Relaxed point defects in Hf3TiO8 (I-42m)

Each is one defect in a periodic cell, named by the atoms that it adds and removes. Nearby atoms may have rearranged, and its site needn't be the most stable one. Unless it was free, the lattice is the bulk crystal's, which may come from another functional.

Sb in place of one Ti atom (Hf15O40SbTi4, charge +1), loosely relaxed in r2SCAN:
60
Lattice="7.5182 2.5061 -5.2039 -2.5061 7.5182 -5.2039 7.5182 2.5061 5.2039" pbc="T T T"
O 3.964 8.98 -8.781
Hf 5.01 7.508 -7.83
Hf 7.523 10.027 -7.818
O 3.554 6.473 -6.846
O 1.466 8.562 -6.832
O 6.422 8.611 -6.816
O 6.16 6.145 -6.178
O 3.86 8.876 -6.183
O 8.891 8.897 -6.165
Ti 5.029 5.029 -5.209
Hf 2.484 7.478 -5.194
Hf 7.561 7.491 -5.218
Ti 10.005 10.042 -5.202
O 8.904 6.133 -4.254
O 11.152 8.909 -4.257
O 6.138 3.895 -4.239
O -1.123 6.131 -4.237
O 3.892 6.15 -4.245
O 6.161 8.87 -4.23
O 8.887 11.169 -4.231
O 3.544 3.555 -3.566
O 8.572 3.554 -3.58
O 1.469 6.473 -3.567
O 6.475 6.478 -3.579
O 3.607 8.622 -3.598
O 8.565 8.565 -3.567
Hf 5.005 2.503 -2.613
Hf 2.506 5.013 -2.604
Hf 7.522 5.02 -2.626
Hf 5.016 7.51 -2.595
Hf 10.023 7.518 -2.602
Hf 7.528 10.021 -2.583
O 6.113 3.915 -1.611
O 1.052 3.971 -1.64
O 11.067 3.962 -1.628
O 3.966 6.048 -1.642
O 8.981 6.054 -1.641
O 6.06 8.972 -1.631
O 1.392 1.378 -0.973
O 3.646 3.624 -0.96
O 8.669 3.65 -0.98
O 6.375 6.378 -0.975
O 11.414 6.39 -0.951
O 3.626 8.639 -0.969
O 8.641 8.637 -0.951
Ti 2.521 2.488 0.003
Sb 7.516 2.506 0.002
Hf 4.972 5.036 -0.013
Hf 10.052 5.051 0.008
Ti 7.499 7.5 -0.005
O 3.648 1.364 0.969
O 6.368 3.659 0.977
O 8.643 6.381 0.957
O 8.923 3.91 1.603
O 3.97 3.972 1.641
O 6.064 6.058 1.622
Hf 5 2.51 2.621
Hf 7.512 5.02 2.613
O 6.474 3.553 3.572
Hf 7.519 2.506 5.201

Sb in place of one Ti atom (Hf15O40SbTi4, charge -1), loosely relaxed in r2SCAN:
60
Lattice="7.5182 2.5061 -5.2039 -2.5061 7.5182 -5.2039 7.5182 2.5061 5.2039" pbc="T T T"
O 3.995 8.981 -8.818
Hf 4.966 7.536 -7.792
Hf 7.519 10.041 -7.811
O 1.331 8.612 -6.866
O 6.426 8.594 -6.808
O 3.703 8.75 -6.33
O 8.876 8.868 -6.154
O 6.161 6.122 -6.146
Ti 10.024 10.022 -5.258
Ti 5.036 5.016 -5.171
Hf 2.457 7.484 -5.238
Hf 7.554 7.456 -5.184
Sb 5.023 10.012 -5.215
O 3.867 6.146 -4.266
O 8.871 6.088 -4.269
O 11.198 8.927 -4.263
O 8.954 11.183 -4.282
O 6.115 3.827 -4.237
O -1.076 6.191 -4.228
O 6.285 8.701 -4.089
O 8.562 3.541 -3.622
O 3.567 3.556 -3.56
O 6.425 6.33 -3.561
O 11.402 6.429 -3.592
O 1.468 6.452 -3.551
O 3.585 8.599 -3.609
O 8.667 8.59 -3.586
Hf 5.027 2.469 -2.61
Hf 2.517 5 -2.608
Hf 7.58 4.973 -2.599
Hf 5.037 7.516 -2.612
Hf 10.031 7.501 -2.619
Hf 7.494 9.953 -2.612
O 11.21 3.913 -1.668
O 1.053 3.961 -1.672
O 3.954 6.061 -1.658
O 6.108 3.931 -1.613
O 8.953 6.145 -1.632
O 11.094 8.875 -1.633
O 6.046 8.983 -1.603
O 8.836 3.761 -1.131
O 1.333 1.407 -0.992
O 3.653 3.654 -0.953
O 11.453 6.349 -0.959
O 3.685 8.611 -0.983
O 6.361 6.413 -0.94
O 8.597 8.677 -0.949
Ti 2.525 2.475 -0.055
Hf 10.091 5.023 -0.039
Hf 4.995 5.05 0.017
Ti 7.503 7.495 0.042
Hf 5.022 10.018 -0.008
O 3.607 1.331 0.921
O 8.684 6.361 0.934
O 6.269 3.818 1.115
O 8.971 3.909 1.589
O 6.132 6.196 1.644
Hf 5.059 2.554 2.585
Hf 7.515 4.989 2.579
O 6.486 3.546 3.608

Sb in place of one Ti atom (Hf15O40SbTi4, atomic moments summing to 0.9 μB), loosely relaxed in r2SCAN:
60
Lattice="7.5182 2.5061 -5.2039 -2.5061 7.5182 -5.2039 7.5182 2.5061 5.2039" pbc="T T T"
O 3.962 8.985 -8.799
Hf 4.986 7.535 -7.809
Hf 7.521 10.039 -7.806
O 1.408 8.572 -6.847
O 6.434 8.6 -6.816
O 3.787 8.815 -6.25
O 6.161 6.134 -6.16
O 8.892 8.886 -6.157
Ti 5.032 5.022 -5.191
Hf 2.475 7.484 -5.213
Hf 7.553 7.482 -5.199
Sb 5.012 10.023 -5.206
Ti 10.011 10.045 -5.222
O 3.882 6.149 -4.253
O 8.889 6.117 -4.259
O 11.165 8.925 -4.262
O 6.135 3.875 -4.234
O -1.118 6.155 -4.23
O 6.221 8.798 -4.162
O 8.898 11.171 -4.249
O 3.55 3.557 -3.557
O 8.574 3.552 -3.599
O 6.463 6.42 -3.564
O 1.465 6.471 -3.557
O 11.448 6.471 -3.568
O 3.591 8.605 -3.595
O 8.604 8.573 -3.571
Hf 5.007 2.491 -2.601
Hf 2.506 5.013 -2.604
Hf 7.543 4.995 -2.606
Hf 5.027 7.513 -2.606
Hf 10.022 7.519 -2.603
Hf 7.5 10 -2.603
O 1.052 3.966 -1.651
O 3.965 6.052 -1.65
O 6.098 3.928 -1.613
O 11.127 3.949 -1.643
O 8.975 6.093 -1.639
O 11.079 8.937 -1.638
O 6.056 8.969 -1.611
O 1.371 1.381 -0.978
O 3.645 3.634 -0.952
O 8.744 3.712 -1.048
O 6.375 6.387 -0.957
O 3.648 8.634 -0.974
O 11.431 6.375 -0.946
O 8.624 8.651 -0.946
Ti 2.514 2.484 -0.016
Hf 4.979 5.044 0.006
Hf 10.06 5.046 -0.01
Ti 7.494 7.507 0.015
O 8.654 6.384 0.947
O 3.637 1.363 0.951
O 6.31 3.732 1.044
O 8.94 3.927 1.606
O 6.076 6.117 1.638
Hf 5.026 2.532 2.601
Hf 7.501 5.017 2.599
O 6.479 3.555 3.591
Hf 7.519 2.506 5.201
